Relaxed structures from a DFT study of a regular O atom near the interface of amorphous SiO2 on amorphous InGaZnO4

They can include metastable forms and reference structures, such as a clean host or a free molecule. Learned potentials proposed many of the starting structures, and made any amorphous part.

A reaction's end (Ga20HIn20O150Si35Zn20, charge +1), relaxed in r2SCAN:
246
Lattice="11 0 0 0 11 0 0 0 26.3236" pbc="T T T"
O 4.811 10.312 0.027
O 7.672 9.899 0.227
Si 9.354 10.013 0.156
O 6.806 1.881 0.337
Zn 0.456 5.829 0.447
O 1.583 7.54 0.395
O 9.811 0.48 0.508
Zn 8.926 2.119 0.598
O 4.694 3.699 0.561
Ga 6.345 0.16 0.685
O 2.165 2.509 0.728
O 2.123 10.404 0.746
O 9.566 6.118 0.839
In 5.416 5.762 0.875
O 6.636 7.43 1.173
O 10.08 8.968 1.241
Ga 1.012 9.024 1.568
Zn 3.059 3.852 1.932
In 8.584 7.481 1.985
In 1.908 1.041 2.215
O 9.101 3.213 2.162
O 1.057 4.824 2.152
O 6.201 10.982 2.476
O 4.269 5.397 2.628
Ga 10.682 3.715 2.928
O 1.963 8.147 3.012
O 0.712 10.414 3.02
Zn 5.065 9.547 3.105
O 6.009 2.9 3.175
O 3.489 10.72 3.227
O 0.542 2.17 3.432
O 3.192 2.455 3.409
O 10.207 6.834 3.428
Zn 7.877 2.582 3.486
Zn 1.121 6.313 3.452
Zn 3.617 6.984 3.67
O 8.087 8.612 3.719
Ga 5.546 4.562 3.786
In 4.983 1.245 3.949
H 9.984 5.951 3.876
O 7.013 5.66 3.953
Zn 7.477 10.398 3.996
Ga 2.116 9.802 4.135
O 5.053 8.057 4.227
O 8.558 0.933 4.34
O 10.079 4.5 4.535
In 10.665 0.692 4.653
O 2.372 6.186 4.922
Zn 6.769 7.42 4.927
In 9.779 8.212 4.984
O 5.835 10.64 5.047
Ga 2.55 2.23 5.175
O 1.803 0.549 5.349
O 4.742 4.62 5.443
O 7.221 3.127 5.612
In 8.214 4.98 5.606
O 2.684 8.996 5.683
O 10.756 9.843 5.674
O 4.29 1.938 5.91
O 8.434 7.017 6.024
Zn 4.83 9.218 6.031
O 1.852 3.599 6.219
O 0.11 7.059 6.196
Zn 10.855 3.766 6.259
Ga 3.123 5.017 6.251
O 10.209 1.911 6.353
In 8.074 1.377 6.488
Ga 1.842 7.542 6.51
Ga 5.575 3.461 6.722
O 6.108 7.943 6.958
O 8.212 10.36 7.013
In 1.98 10.501 7.242
O 9.464 4.808 7.362
O 2.952 6.388 7.44
O 6.157 1.748 7.639
O 6.629 4.889 7.607
Ga 10.009 6.655 7.648
Zn 10.056 9.845 7.575
O 4.182 10.154 7.632
Ga 4.486 0.963 7.677
Ga 7.495 8.841 7.799
O 4.018 3.918 7.907
O 2.715 1.313 8.123
O 1.558 8.637 8.173
O 9.2 8.197 8.337
O 0.296 0.002 8.44
Zn 10.446 1.722 8.391
Zn 5.67 6.594 8.385
O 8.528 2.222 8.481
Ga 2.414 3.066 8.483
Ga 7.955 4.023 8.653
O 0.592 3.294 8.788
O 0.346 6.19 8.886
In 2.288 6.986 9.414
Ga 6.729 1.472 9.483
O 4.351 7.633 9.491
O 6.849 9.277 9.486
O 4.961 0.742 9.724
Ga 10.775 4.674 9.724
In 4.736 9.619 9.768
O 6.606 3.317 9.923
Zn 4.821 4.114 9.869
O 8.936 4.903 9.966
Zn 0.915 9.656 9.992
O 3.132 3.037 10.265
O 6.292 6.145 10.409
O 3.486 5.56 10.581
O 2.819 10.133 10.748
O 10.307 10.367 10.839
O 7.661 0.72 10.863
In 8.365 9.631 10.877
In 3.131 1.135 11.029
O 1.386 8.015 11.1
Ga 7.922 5.868 11.241
Ga 4.775 6.74 11.326
O 9.774 2.543 11.423
O 0.545 4.975 11.373
Zn 2.372 4.276 11.555
O 8.959 7.328 11.65
Ga 10.574 0.916 11.838
In 7.747 2.67 11.85
O 1.268 1.631 11.99
O 4.765 8.523 12.022
O 5.705 2.505 12.345
In 0.144 6.917 12.368
O 7.581 4.661 12.588
Zn 10.577 3.844 12.652
In 2.692 8.943 12.74
O 7.567 9.489 12.795
O 3.6 1.113 13.093
O 4.57 5.741 13.074
O 9.916 0.068 13.406
O 2.187 6.877 13.4
Si 5.113 1.544 13.548
O 2.467 4.178 13.481
Zn 8.51 7.923 13.548
Ga 5.755 9.211 13.525
O 5.935 0.141 13.67
Zn 7.911 0.209 13.726
O 10.208 5.519 13.65
O 10.403 8.41 13.692
O 1.364 10.187 13.747
In 5.949 4.24 13.917
Si 3.121 5.639 13.909
In 1.898 2.044 14.025
O 8.214 2.114 14.015
Si 10.833 9.906 14.143
O 10.85 2.693 14.17
O 6.651 7.771 14.388
O 4.076 9.211 14.503
O 5.106 2.549 14.787
Si 9.452 2.562 14.997
Si 9.748 5.475 15.203
O 8.652 6.675 15.426
O 9.075 4.046 15.545
O 6.355 5.326 15.546
O 3.441 5.659 15.492
Si 7 6.758 15.628
O 10.379 10.049 15.705
O 2.089 2.037 16.003
O 0.038 5.704 16.132
Si 4.046 9.685 16.077
O 9.697 1.558 16.234
O 5.387 10.564 16.276
O 2.742 10.532 16.483
O 7.901 10.742 16.465
Si 9.502 0.01 16.661
Si 3.603 5.118 17.019
O 6.636 7.446 17.039
O 4.405 3.739 17.062
O 4.187 8.452 17.099
Si 6.516 0.167 17.238
Si 2.471 1.004 17.151
O 6.323 1.769 17.359
O 2.1 4.951 17.621
Si 0.586 5.516 17.63
Si 4.982 2.516 17.917
Si 5.247 7.512 17.878
O 3.804 1.409 18.002
O 4.464 6.11 17.977
O 1.282 0.911 18.245
O 9.929 10.753 18.187
O 0.577 6.996 18.298
O 10.597 4.541 18.473
O 6.468 10.539 18.733
Si 10.924 0.695 19.062
O 10.078 2.059 19.292
O 5.726 8.083 19.328
O 5.404 3.07 19.39
O 2.616 8.122 19.613
Si 10.352 3.574 19.744
Si 1.18 7.376 19.734
Si 5.885 9.605 19.91
O 3.146 3.962 20.366
O 4.368 9.97 20.372
O 0.263 0.012 20.48
O 0.186 8.372 20.534
Si 4.726 3.823 20.627
O 1.401 6.017 20.573
O 0.67 3.509 20.665
O 9.131 4.128 20.687
O 5.264 5.342 20.836
Si 3.349 8.829 20.881
Si 1.818 4.543 21.05
O 6.77 9.755 21.253
Si 0.62 9.711 21.352
O 2.195 9.581 21.73
O 4.065 7.647 21.756
O 4.976 2.984 21.99
Si 5.043 6.391 22.041
Si 8.841 3.946 22.265
O 6.521 6.941 22.357
O 7.556 3.014 22.515
O 2 4.636 22.651
O 10.851 9.801 22.755
Si 6.777 10.335 22.784
O 6.101 0.805 22.862
O 8.937 8.006 22.882
Si 6.121 2.406 22.963
O 10.175 3.382 22.982
O 8.555 5.377 23.058
Si 7.859 6.864 23.212
O 8.349 10.563 23.164
O 4.436 5.542 23.319
Si 9.466 9.441 23.454
O 6.092 9.34 23.84
Si 2.975 5.037 23.852
O 5.775 2.869 24.484
Si 10.612 3.407 24.543
O 2.389 6.351 24.628
O 0.785 2.323 24.799
O 2.999 3.716 24.814
O 7.536 6.898 24.812
O 2.918 9.097 25.003
O 9.75 9.37 25.046
O 3.042 0.934 25.142
O 10.955 4.907 25.099
O 9.197 3.134 25.326
Si 2.282 2.376 25.424
In 8.721 5.237 25.551
Si 2.803 7.572 25.602
In 6.21 8.425 25.64
Si 3.235 10.467 25.845
Si 5.995 3.183 26.051
O 4.331 7.25 26.133
O 6.905 4.533 26.274

A reaction's end (Ga20HIn20O150Si35Zn20, charge +1), relaxed in r2SCAN:
246
Lattice="11 0 0 0 11 0 0 0 26.3236" pbc="T T T"
O 4.828 10.325 0.042
O 7.685 9.923 0.226
Si 9.367 10.027 0.155
O 6.823 1.896 0.341
Zn 0.501 5.84 0.402
O 1.618 7.547 0.395
O 9.822 0.495 0.512
Zn 8.932 2.132 0.596
O 4.715 3.72 0.558
Ga 6.359 0.176 0.687
O 2.181 2.515 0.72
O 2.136 10.418 0.742
O 9.623 6.103 0.806
In 5.468 5.777 0.883
O 6.727 7.41 1.179
O 10.105 8.982 1.225
Ga 1.022 9.037 1.559
Zn 3.084 3.872 1.917
In 8.686 7.434 2.036
O 1.1 4.835 2.13
In 1.924 1.056 2.211
O 9.125 3.228 2.17
O 6.214 0.007 2.481
O 4.298 5.419 2.624
Ga 10.735 3.726 2.857
O 2.02 8.193 2.985
O 0.723 10.438 3.021
Zn 5.077 9.572 3.098
O 6.024 2.928 3.175
O 3.505 10.754 3.23
O 0.56 2.197 3.444
O 3.208 2.479 3.403
Zn 1.09 6.387 3.404
O 10.241 6.869 3.423
Zn 7.889 2.611 3.495
Zn 3.621 7.008 3.642
O 8.08 8.623 3.736
Ga 5.55 4.583 3.796
In 4.999 1.269 3.949
O 7.014 5.677 4.014
Zn 7.494 10.411 3.992
Ga 2.135 9.82 4.122
O 5.051 8.085 4.224
O 8.566 0.955 4.339
H 10.116 5.489 4.252
O 10.095 4.516 4.533
In 10.67 0.7 4.652
O 2.361 6.212 4.884
Zn 6.794 7.479 4.905
In 9.828 8.188 4.94
O 5.852 10.669 5.057
Ga 2.544 2.248 5.157
O 1.802 0.568 5.347
O 4.734 4.625 5.449
O 7.209 3.132 5.618
In 8.089 5.034 5.743
O 2.678 9.017 5.68
O 10.739 9.853 5.683
O 4.283 1.95 5.912
Zn 4.837 9.236 6.022
O 8.462 7.062 6.077
O 1.853 3.62 6.208
Ga 3.101 5.048 6.202
O 0.125 7.053 6.217
O 10.204 1.94 6.345
Zn 10.867 3.78 6.382
In 8.066 1.385 6.483
Ga 1.847 7.559 6.506
Ga 5.539 3.442 6.724
O 6.107 7.947 6.951
O 8.198 10.386 7.049
In 1.968 10.51 7.235
O 9.464 4.83 7.375
O 2.949 6.387 7.427
O 6.149 1.745 7.645
O 6.64 4.89 7.6
Zn 10.044 9.858 7.566
O 4.176 10.153 7.629
Ga 4.477 0.96 7.68
Ga 10 6.699 7.655
Ga 7.495 8.844 7.797
O 4.031 3.917 7.928
O 2.707 1.319 8.12
O 1.566 8.646 8.177
O 0.291 0.008 8.443
Zn 10.435 1.716 8.397
Zn 5.659 6.611 8.383
O 9.199 8.229 8.385
O 8.526 2.226 8.481
Ga 2.419 3.074 8.479
O 0.583 3.321 8.741
Ga 7.938 4.009 8.686
O 0.331 6.209 8.898
In 2.281 6.983 9.409
Ga 6.715 1.459 9.485
O 4.34 7.628 9.49
O 6.83 9.259 9.487
O 4.947 0.739 9.726
Ga 10.767 4.685 9.718
In 4.725 9.615 9.766
O 6.593 3.307 9.928
Zn 4.809 4.109 9.877
O 8.93 4.895 9.978
Zn 0.91 9.648 9.989
O 3.112 3.033 10.269
O 6.284 6.133 10.406
O 3.475 5.556 10.583
O 2.813 10.127 10.75
O 10.304 10.354 10.842
O 7.657 0.708 10.854
In 8.362 9.612 10.863
In 3.121 1.129 11.031
O 1.384 8.007 11.103
Ga 7.912 5.861 11.249
Ga 4.768 6.732 11.326
O 9.768 2.527 11.421
O 0.537 4.964 11.368
Zn 2.364 4.274 11.561
O 8.954 7.319 11.652
Ga 10.57 0.901 11.842
In 7.743 2.651 11.856
O 1.261 1.621 11.993
O 4.761 8.513 12.02
O 5.701 2.493 12.344
In 0.142 6.909 12.368
Zn 10.57 3.832 12.647
O 7.575 4.646 12.589
In 2.69 8.934 12.74
O 7.565 9.483 12.787
O 3.597 1.105 13.093
O 4.568 5.732 13.072
O 9.914 0.057 13.412
O 2.186 6.869 13.402
Si 5.11 1.534 13.547
O 2.464 4.171 13.484
Zn 8.51 7.92 13.547
Ga 5.756 9.201 13.519
O 10.207 5.508 13.648
O 5.934 0.133 13.669
Zn 7.91 0.194 13.734
O 10.403 8.4 13.695
O 1.364 10.178 13.748
In 5.946 4.231 13.919
Si 3.12 5.632 13.91
In 1.895 2.036 14.027
O 8.212 2.103 14.018
Si 10.834 9.896 14.147
O 10.848 2.685 14.168
O 6.654 7.763 14.384
O 4.079 9.201 14.501
O 5.104 2.539 14.786
Si 9.452 2.554 14.998
Si 9.749 5.466 15.202
O 8.654 6.667 15.425
O 9.076 4.038 15.544
O 6.357 5.319 15.546
O 3.447 5.652 15.491
Si 7.002 6.751 15.626
O 10.385 10.04 15.71
O 2.091 2.031 16.004
O 0.042 5.695 16.128
Si 4.051 9.677 16.075
O 9.702 1.551 16.235
O 5.393 10.553 16.274
O 2.748 10.526 16.477
O 7.906 10.736 16.46
Si 9.507 0.003 16.663
Si 3.609 5.112 17.019
O 6.64 7.442 17.035
Si 2.476 0.996 17.149
O 4.41 3.732 17.062
O 4.19 8.444 17.098
Si 6.521 0.159 17.236
O 6.327 1.761 17.355
O 2.105 4.947 17.619
Si 0.592 5.513 17.627
Si 4.987 2.508 17.915
Si 5.252 7.506 17.877
O 3.809 1.401 17.998
O 4.471 6.103 17.976
O 1.288 0.898 18.242
O 9.93 10.75 18.191
O 0.583 6.994 18.292
O 10.605 4.537 18.472
O 6.479 10.532 18.731
Si 10.931 0.689 19.062
O 10.093 2.056 19.291
O 5.734 8.079 19.325
O 5.41 3.061 19.388
O 2.625 8.118 19.606
Si 10.364 3.571 19.744
Si 1.187 7.375 19.727
Si 5.892 9.601 19.908
O 3.156 3.964 20.366
O 4.374 9.967 20.362
O 0.273 0.01 20.482
O 0.195 8.372 20.528
Si 4.736 3.818 20.626
O 1.406 6.017 20.567
O 0.681 3.511 20.667
O 9.138 4.121 20.681
O 5.281 5.335 20.829
Si 3.359 8.823 20.874
Si 1.829 4.547 21.051
O 6.77 9.751 21.255
Si 0.632 9.708 21.351
O 4.08 7.641 21.746
O 2.207 9.574 21.726
O 4.983 2.978 21.989
Si 5.061 6.388 22.032
Si 8.85 3.941 22.259
O 6.54 6.942 22.34
O 7.561 3.016 22.514
O 2.017 4.652 22.65
O 10.869 9.798 22.756
Si 6.79 10.334 22.785
O 6.11 0.803 22.865
O 8.952 8.011 22.874
Si 6.129 2.403 22.962
O 10.182 3.368 22.972
O 8.575 5.378 23.044
O 8.367 10.572 23.14
Si 7.876 6.866 23.198
O 4.46 5.539 23.311
Si 9.477 9.448 23.447
Si 3 5.039 23.851
O 6.127 9.338 23.853
O 5.786 2.869 24.484
Si 10.637 3.403 24.529
O 2.436 6.351 24.645
O 0.807 2.315 24.784
O 3.021 3.712 24.804
O 7.555 6.893 24.797
O 2.95 9.101 25.007
O 9.749 9.386 25.04
O 3.067 0.937 25.137
O 10.996 4.904 25.062
O 9.228 3.142 25.328
Si 2.301 2.374 25.414
In 8.749 5.243 25.533
Si 2.848 7.58 25.612
In 6.27 8.426 25.658
Si 3.257 10.474 25.848
Si 6.012 3.195 26.046
O 4.377 7.269 26.152
O 6.934 4.535 26.262

A reaction's end (Ga20HIn20O150Si35Zn20, charge +1), relaxed in r2SCAN:
246
Lattice="11 0 0 0 11 0 0 0 26.3236" pbc="T T T"
Si 9.383 10.168 0.067
O 4.795 10.304 0.066
O 7.694 10.003 0.201
O 9.807 0.637 0.439
O 6.755 1.918 0.392
Zn 0.54 5.827 0.421
O 1.642 7.5 0.492
Zn 8.833 2.21 0.629
O 4.689 3.785 0.558
Ga 6.327 0.181 0.722
O 2.203 2.48 0.692
O 2.143 10.412 0.787
In 5.487 5.825 0.925
O 9.643 6.052 0.901
O 6.738 7.486 1.144
O 10.14 9.117 1.08
In 8.779 7.658 1.749
Ga 1.02 8.812 1.817
Zn 3.085 3.868 1.89
O 1.16 4.756 2.047
In 1.942 1.018 2.182
O 9.091 3.306 2.2
O 6.078 10.812 2.482
O 4.324 5.454 2.649
Ga 10.799 3.631 2.701
Zn 4.627 9.437 2.654
O 2.776 8.499 2.82
O 0.043 7.529 3.008
O 0.782 10.3 3.108
O 6.03 2.848 3.153
O 0.514 2.077 3.317
O 3.534 10.979 3.328
O 3.195 2.596 3.436
O 8.293 8.667 3.498
Zn 7.907 2.659 3.57
Zn 1.067 6.012 3.629
Ga 5.487 4.483 3.77
Zn 3.755 7.05 3.756
Zn 7.482 10.376 3.811
O 6.978 5.559 3.945
In 5.085 1.213 4.015
O 8.584 0.923 4.223
O 5.204 8.289 4.228
Ga 2.269 9.883 4.154
H 9.819 5.222 4.298
O 10.582 4.63 4.368
Zn 6.938 7.492 4.456
In 10.659 0.666 4.643
In 10.023 8.194 4.726
O 2.471 6.191 4.909
Ga 2.563 2.243 5.147
O 6.23 10.892 5.275
O 1.766 0.587 5.38
O 4.759 4.584 5.468
O 7.208 3.126 5.62
O 8.51 7.06 5.643
O 2.641 9.019 5.693
O 10.569 9.874 5.719
O 4.27 1.895 5.93
In 7.771 5.159 5.895
Zn 5.156 9.285 6.015
O 0.182 7.024 6.097
O 1.835 3.591 6.234
O 10.105 1.912 6.298
Zn 10.805 3.72 6.35
Ga 3.136 4.997 6.278
In 7.916 1.224 6.366
Ga 1.897 7.537 6.502
Ga 5.494 3.357 6.726
O 6.212 7.896 7.058
O 9.423 4.861 7.23
In 1.985 10.471 7.239
O 2.995 6.387 7.446
O 8.173 10.493 7.492
Ga 10.102 6.629 7.555
Zn 10.037 9.805 7.598
O 4.25 10.093 7.58
Ga 4.488 0.897 7.732
O 6.114 1.756 7.658
O 6.578 4.856 7.661
O 3.975 3.881 7.908
Ga 7.522 8.822 7.932
O 2.722 1.248 8.179
O 9.226 8.093 8.245
O 1.541 8.601 8.165
Zn 10.347 1.637 8.325
Ga 2.359 3.015 8.446
O 0.303 10.978 8.441
O 8.476 2.208 8.467
Zn 5.65 6.653 8.469
O 0.518 3.244 8.717
Ga 7.89 3.959 8.718
O 0.384 6.099 8.808
Ga 6.79 1.421 9.446
In 2.267 6.957 9.415
O 4.3 7.625 9.55
O 4.991 0.685 9.728
Ga 10.751 4.632 9.699
O 6.852 9.085 9.65
In 4.758 9.586 9.818
O 6.566 3.266 9.948
Zn 4.778 4.07 9.878
O 8.916 4.916 9.921
Zn 0.898 9.647 9.986
O 3.071 3.01 10.242
O 6.25 6.091 10.424
O 3.461 5.525 10.589
O 2.808 10.106 10.755
O 7.645 0.685 10.884
O 10.293 10.35 10.85
In 3.095 1.111 11.004
In 8.353 9.628 10.977
O 1.351 7.996 11.085
Ga 7.898 5.846 11.24
O 0.505 4.959 11.346
O 9.727 2.533 11.419
Ga 4.743 6.707 11.354
Zn 2.329 4.247 11.547
O 8.93 7.303 11.674
Ga 10.54 0.91 11.835
In 7.703 2.618 11.878
O 1.234 1.623 11.972
O 4.751 8.501 12.043
O 5.662 2.505 12.358
In 0.12 6.908 12.362
Zn 10.525 3.841 12.635
O 7.572 4.629 12.585
In 2.672 8.936 12.739
O 7.572 9.477 12.901
O 3.564 1.098 13.071
O 4.549 5.716 13.083
O 9.89 0.064 13.412
O 2.17 6.866 13.387
Si 5.07 1.525 13.547
O 2.431 4.168 13.472
Ga 5.736 9.187 13.544
O 10.195 5.511 13.647
Zn 8.496 7.877 13.585
O 5.901 0.129 13.654
O 10.391 8.401 13.693
O 1.344 10.184 13.743
Zn 7.878 0.187 13.858
In 5.926 4.21 13.921
Si 3.093 5.623 13.905
In 1.865 2.031 14.003
O 8.182 2.103 14.046
Si 10.813 9.901 14.139
O 10.823 2.692 14.153
O 6.591 7.706 14.379
O 4.051 9.202 14.51
O 5.068 2.52 14.794
Si 9.439 2.563 15
Si 9.736 5.469 15.2
O 8.627 6.663 15.412
O 3.415 5.649 15.487
O 9.067 4.044 15.552
O 6.352 5.272 15.561
Si 6.968 6.718 15.624
O 10.362 10.043 15.706
O 2.098 2.045 15.973
O 0.026 5.71 16.124
Si 4.029 9.688 16.077
O 9.708 1.564 16.235
O 5.369 10.575 16.259
O 7.884 10.777 16.412
O 2.724 10.534 16.482
Si 9.492 0.017 16.653
Si 3.58 5.113 17.016
O 6.619 7.419 17.032
Si 2.455 1.014 17.13
O 4.386 3.738 17.064
O 4.184 8.463 17.105
Si 6.5 0.179 17.219
O 6.3 1.776 17.375
O 2.078 4.944 17.62
Si 0.571 5.525 17.623
Si 4.955 2.52 17.929
Si 5.233 7.503 17.874
O 3.776 1.412 18.003
O 4.437 6.11 17.97
O 1.24 0.937 18.191
O 9.889 10.772 18.188
O 0.574 7.011 18.273
O 10.578 4.564 18.474
O 6.482 10.518 18.697
Si 10.901 0.725 19.038
O 10.062 2.088 19.282
O 5.726 8.073 19.319
O 5.361 3.081 19.404
O 2.618 8.1 19.597
Si 10.342 3.597 19.747
Si 1.161 7.395 19.712
Si 5.872 9.604 19.877
O 4.349 9.976 20.305
O 0.285 0.06 20.449
O 3.133 4.045 20.394
O 0.178 8.427 20.475
Si 4.71 3.862 20.641
O 1.331 6.048 20.58
O 0.663 3.531 20.668
O 9.12 4.148 20.686
O 5.293 5.367 20.844
Si 3.35 8.833 20.85
Si 1.787 4.59 21.072
O 6.728 9.77 21.23
Si 0.632 9.749 21.307
O 4.078 7.673 21.742
O 2.201 9.597 21.692
O 4.945 3.026 22.009
Si 5.045 6.413 22.051
Si 8.83 3.978 22.265
O 6.512 6.965 22.412
O 7.526 3.074 22.518
O 1.96 4.705 22.673
O 10.86 9.843 22.701
Si 6.772 10.387 22.743
O 6.079 0.847 22.833
O 8.925 8.069 22.831
Si 6.101 2.445 22.968
O 10.152 3.385 22.981
O 8.581 5.423 23.04
O 8.356 10.647 23.025
Si 7.887 6.906 23.209
O 4.415 5.562 23.313
Si 9.453 9.521 23.365
O 6.142 9.399 23.838
Si 2.97 5.038 23.87
O 5.78 2.884 24.503
Si 10.601 3.412 24.54
O 2.423 6.315 24.734
O 0.773 2.327 24.785
O 3.012 3.673 24.765
O 7.623 6.953 24.823
O 2.909 9.075 25.041
O 9.707 9.512 24.951
O 3.03 0.9 25.098
O 10.957 4.916 25.086
O 9.183 3.172 25.332
Si 2.282 2.345 25.39
In 8.751 5.269 25.565
In 6.25 8.476 25.628
Si 2.839 7.567 25.679
Si 3.203 10.46 25.87
Si 5.98 3.23 26.064
O 4.393 7.287 26.163
O 6.924 4.561 26.282

A reaction's end (Ga20HIn20O150Si35Zn20, charge +1), relaxed in HSE06:
246
Lattice="11 0 0 0 11 0 0 0 26.3236" pbc="T T T"
O 4.803 10.328 0.002
Si 9.347 10.014 0.126
O 7.667 9.899 0.219
O 6.792 1.882 0.328
Zn 0.451 5.84 0.433
O 1.596 7.544 0.396
O 9.8 0.48 0.457
O 4.699 3.712 0.547
Zn 8.921 2.119 0.56
Ga 6.332 0.158 0.668
O 2.175 2.49 0.718
O 2.13 10.406 0.74
O 9.562 6.136 0.824
In 5.418 5.762 0.875
O 6.661 7.408 1.133
O 10.085 8.983 1.213
Ga 1.02 9.033 1.559
Zn 3.063 3.837 1.926
In 8.597 7.513 1.95
O 9.101 3.199 2.138
O 1.041 4.822 2.145
In 1.901 1.037 2.211
O 6.184 10.984 2.457
O 4.276 5.391 2.623
Ga 10.675 3.707 2.909
O 1.953 8.149 3.008
O 0.712 10.416 3.003
Zn 5.047 9.567 3.135
O 5.993 2.887 3.202
O 3.466 10.727 3.235
O 0.517 2.152 3.403
O 3.171 2.443 3.407
Zn 1.108 6.311 3.45
O 10.195 6.835 3.414
Zn 7.867 2.579 3.452
Zn 3.606 6.977 3.671
O 8.091 8.626 3.677
Ga 5.526 4.548 3.802
H 9.964 5.954 3.838
In 4.962 1.241 3.946
O 6.991 5.634 3.951
Zn 7.475 10.416 3.964
Ga 2.096 9.803 4.133
O 5.04 8.05 4.228
O 8.541 0.951 4.346
O 10.062 4.495 4.51
In 10.647 0.702 4.644
O 2.358 6.192 4.924
Zn 6.764 7.415 4.879
In 9.757 8.198 4.965
O 5.812 10.619 5.005
Ga 2.539 2.216 5.178
O 1.771 0.544 5.351
O 4.716 4.611 5.454
O 7.209 3.155 5.64
In 8.218 4.986 5.584
O 10.691 9.85 5.63
O 2.653 9.004 5.686
O 4.275 1.922 5.895
O 8.4 7.016 5.968
Zn 4.832 9.213 6.038
O 1.834 3.602 6.179
Zn 10.842 3.773 6.237
O 0.093 7.086 6.197
O 10.197 1.919 6.341
Ga 3.093 5.013 6.251
In 8.07 1.414 6.489
Ga 1.828 7.547 6.514
Ga 5.569 3.487 6.739
O 6.112 7.971 6.988
O 8.182 10.417 7.052
In 1.968 10.504 7.246
O 9.453 4.837 7.344
O 2.909 6.375 7.445
Zn 10.035 9.864 7.535
O 6.128 1.773 7.64
O 6.603 4.9 7.639
O 4.17 10.169 7.623
Ga 4.465 0.978 7.656
Ga 10.012 6.664 7.65
Ga 7.483 8.884 7.813
O 3.986 3.905 7.911
O 2.697 1.318 8.093
O 1.567 8.646 8.181
O 9.185 8.207 8.285
Zn 10.439 1.732 8.38
Zn 5.699 6.625 8.412
O 0.279 10.997 8.427
O 8.516 2.25 8.465
Ga 2.404 3.051 8.514
Ga 7.94 4.034 8.653
O 0.588 3.306 8.79
O 0.337 6.206 8.896
In 2.287 6.996 9.416
Ga 6.686 1.503 9.477
O 4.342 7.648 9.507
O 6.841 9.294 9.507
O 4.937 0.745 9.719
Ga 10.774 4.687 9.725
In 4.715 9.633 9.744
O 6.592 3.332 9.931
Zn 4.8 4.107 9.86
O 8.936 4.893 9.963
Zn 0.901 9.654 10.007
O 3.118 3.016 10.287
O 6.307 6.182 10.427
O 3.496 5.564 10.576
O 7.644 0.757 10.83
O 2.825 10.138 10.764
In 8.334 9.722 10.885
O 10.293 10.386 10.852
In 3.142 1.127 11.079
O 1.386 8.004 11.112
Ga 7.931 5.856 11.245
Ga 4.78 6.745 11.33
O 0.54 4.97 11.375
O 9.779 2.517 11.464
Zn 2.373 4.295 11.557
O 8.985 7.285 11.676
Ga 10.593 0.905 11.891
In 7.757 2.655 11.86
O 1.286 1.607 12.039
O 4.754 8.508 12.053
O 5.728 2.483 12.351
In 0.135 6.91 12.375
O 7.581 4.638 12.579
Zn 10.578 3.838 12.666
In 2.697 8.914 12.753
O 7.566 9.502 12.79
O 3.621 1.139 13.125
O 4.577 5.727 13.075
O 9.931 0.038 13.439
O 2.201 6.862 13.401
O 2.482 4.176 13.484
Zn 8.515 7.926 13.531
Ga 5.76 9.206 13.536
Si 5.141 1.547 13.566
O 5.946 0.138 13.7
O 10.228 5.505 13.671
O 10.406 8.388 13.714
Zn 7.922 0.191 13.807
O 1.374 10.133 13.763
In 5.969 4.249 13.915
Si 3.136 5.633 13.915
O 8.246 2.1 14.028
In 1.923 2.078 14.051
O 10.871 2.685 14.187
Si 10.847 9.874 14.17
O 6.69 7.793 14.411
O 4.094 9.209 14.522
O 5.154 2.565 14.789
Si 9.477 2.551 15.012
Si 9.765 5.462 15.219
O 8.673 6.657 15.446
O 6.368 5.342 15.531
O 3.452 5.648 15.495
O 9.1 4.032 15.562
Si 7.029 6.761 15.637
O 10.388 10.025 15.729
O 2.107 2.008 16.017
O 0.054 5.696 16.144
Si 4.068 9.676 16.093
O 9.723 1.541 16.242
O 5.404 10.559 16.299
O 2.765 10.514 16.51
O 7.915 10.753 16.475
Si 9.519 -0.001 16.676
Si 3.619 5.117 17.023
O 4.407 3.732 17.07
O 6.666 7.434 17.053
O 4.217 8.439 17.103
Si 2.487 0.984 17.169
Si 6.529 0.167 17.257
O 6.327 1.765 17.381
O 2.118 4.966 17.628
Si 0.601 5.515 17.639
Si 4.984 2.513 17.928
Si 5.275 7.501 17.881
O 3.812 1.405 18.017
O 4.489 6.103 17.972
O 9.939 10.745 18.202
O 1.298 0.885 18.258
O 0.576 6.991 18.309
O 10.619 4.531 18.476
O 6.489 10.534 18.745
Si 10.939 0.682 19.072
O 10.104 2.05 19.29
O 5.747 8.079 19.329
O 5.4 3.072 19.396
O 2.615 8.117 19.615
Si 10.364 3.565 19.741
Si 1.182 7.371 19.74
Si 5.894 9.598 19.911
O 3.146 3.956 20.395
O 4.375 9.957 20.361
O 0.272 0.005 20.491
O 0.195 8.368 20.541
Si 4.726 3.816 20.638
O 1.406 6.013 20.575
O 0.672 3.51 20.672
O 9.132 4.109 20.668
O 5.265 5.333 20.841
Si 3.354 8.822 20.875
Si 1.816 4.543 21.062
O 6.767 9.756 21.256
Si 0.633 9.704 21.357
O 4.068 7.641 21.747
O 2.207 9.578 21.727
O 4.987 2.97 21.99
Si 5.039 6.385 22.038
Si 8.842 3.941 22.245
O 6.513 6.937 22.359
O 7.563 3.008 22.504
O 1.984 4.65 22.661
O 10.866 9.784 22.76
Si 6.792 10.336 22.782
O 6.117 0.803 22.874
O 8.935 8.003 22.851
Si 6.134 2.402 22.961
O 10.174 3.384 22.968
O 8.557 5.376 23.014
O 8.368 10.562 23.133
Si 7.866 6.855 23.184
O 4.423 5.539 23.31
Si 9.468 9.43 23.432
O 6.124 9.344 23.845
Si 2.97 5.034 23.854
O 5.791 2.877 24.476
Si 10.604 3.426 24.527
O 2.401 6.34 24.649
O 0.77 2.342 24.803
O 2.994 3.704 24.803
O 7.556 6.887 24.784
O 2.917 9.091 25
O 9.726 9.351 25.025
O 3.014 0.925 25.118
O 10.937 4.923 25.082
O 9.19 3.161 25.308
Si 2.271 2.369 25.413
In 8.716 5.247 25.552
Si 2.814 7.572 25.606
In 6.232 8.408 25.622
Si 3.229 10.468 25.831
Si 5.997 3.19 26.042
O 4.343 7.254 26.133
O 6.904 4.538 26.271
